Relaxed surfaces of HfTa2N (P4/nmm)

Miller indices refer to the conventional cell with roughly a = 3.3 Å, c = 11.3 Å. A slab's termination, or an adsorbate's site, needn't be the most stable one. Unless it was free, the lattice is the bulk crystal's, which may come from another functional.

A (001) slab (2 Hf, 2 N and 4 Ta atoms), relaxed in r2SCAN:
8
Lattice="3.2896 0 0 0 3.2896 0 0 0 24.0377" pbc="T T F"
N 0.822 0.822 7.422
Hf 2.467 2.467 7.672
Ta 0.822 0.822 9.618
Ta 2.467 2.467 11.2
Ta 0.822 0.822 12.838
Ta 2.467 2.467 14.419
Hf 0.822 0.822 16.366
N 2.467 2.467 16.616

A (110) slab (10 Hf, 10 N and 20 Ta atoms), relaxed in r2SCAN:
40
Lattice="4.6522 0 0 0 11.1681 0 0 0 24.3044" pbc="T T F"
N 2.326 1.067 7.523
Ta 0 4.817 7.497
Ta 2.326 6.351 7.497
N 0 10.101 7.523
Ta 2.326 3.15 7.577
Ta 0 8.018 7.577
Hf 0 1.079 7.711
Hf 2.326 10.089 7.711
Ta 0 3.224 9.747
Ta 2.326 7.945 9.747
Ta 2.326 4.777 9.819
Ta 0 6.391 9.819
N 0 1.016 9.879
Hf 2.326 1.203 9.907
Hf 0 9.965 9.907
N 2.326 10.153 9.879
N 2.326 1.035 12.152
Hf 0 1.183 12.152
Ta 2.326 3.241 12.152
Ta 0 4.754 12.152
Ta 2.326 6.414 12.152
Ta 0 7.927 12.152
Hf 2.326 9.985 12.152
N 0 10.133 12.152
N 0 1.016 14.425
Hf 2.326 1.203 14.397
Hf 0 9.965 14.397
N 2.326 10.153 14.425
Ta 2.326 4.777 14.486
Ta 0 6.391 14.486
Ta 0 3.224 14.557
Ta 2.326 7.945 14.557
Hf 0 1.079 16.593
Hf 2.326 10.089 16.593
Ta 2.326 3.15 16.727
Ta 0 8.018 16.727
N 2.326 1.067 16.782
Ta 0 4.817 16.807
Ta 2.326 6.351 16.807
N 0 10.101 16.782

A (111) slab (10 Hf, 10 N and 20 Ta atoms), relaxed in r2SCAN with the first 14 atoms held:
40
Lattice="4.6522 0 0 2.3261 11.4078 0 0 0 26.0677" pbc="T T F"
Hf 2.326 11.313 11.312
N 4.652 11.265 11.302
Ta 2.326 1.941 11.736
Ta 4.652 3.47 12.054
Ta 2.326 5.092 12.392
Ta 4.652 6.621 12.711
Hf 2.326 8.657 13.135
N 4.652 8.705 13.145
N 2.326 10.791 13.579
Hf 4.652 10.839 13.589
Ta 4.652 1.467 14.013
Ta 2.326 2.996 14.332
Ta 4.652 4.618 14.67
Ta 2.326 6.147 14.988
Ta 4.652 4.583 7.697
Ta 2.326 6.153 7.895
Ta 4.652 7.57 8.241
N 4.652 9.641 8.584
Hf 2.326 9.574 8.747
N 4.652 0.309 9.015
Hf 2.326 0.298 9.166
Ta 4.652 2.362 9.435
Ta 2.326 3.933 9.643
Ta 4.652 5.542 10.159
Ta 2.326 7.076 10.423
Hf 4.652 9.07 10.891
N 2.326 9.187 10.904
Hf 4.652 8.089 15.326
N 2.326 8.302 15.365
N 4.652 10.31 15.78
Hf 2.326 10.492 15.815
Ta 2.326 1.033 16.548
Ta 4.652 2.683 16.559
Ta 2.326 4.174 16.993
Ta 4.652 5.724 17.263
Hf 2.326 7.762 17.461
N 4.652 7.756 17.675
Hf 4.652 9.862 17.887
N 2.326 9.87 18.095
Ta 4.652 0.497 18.253
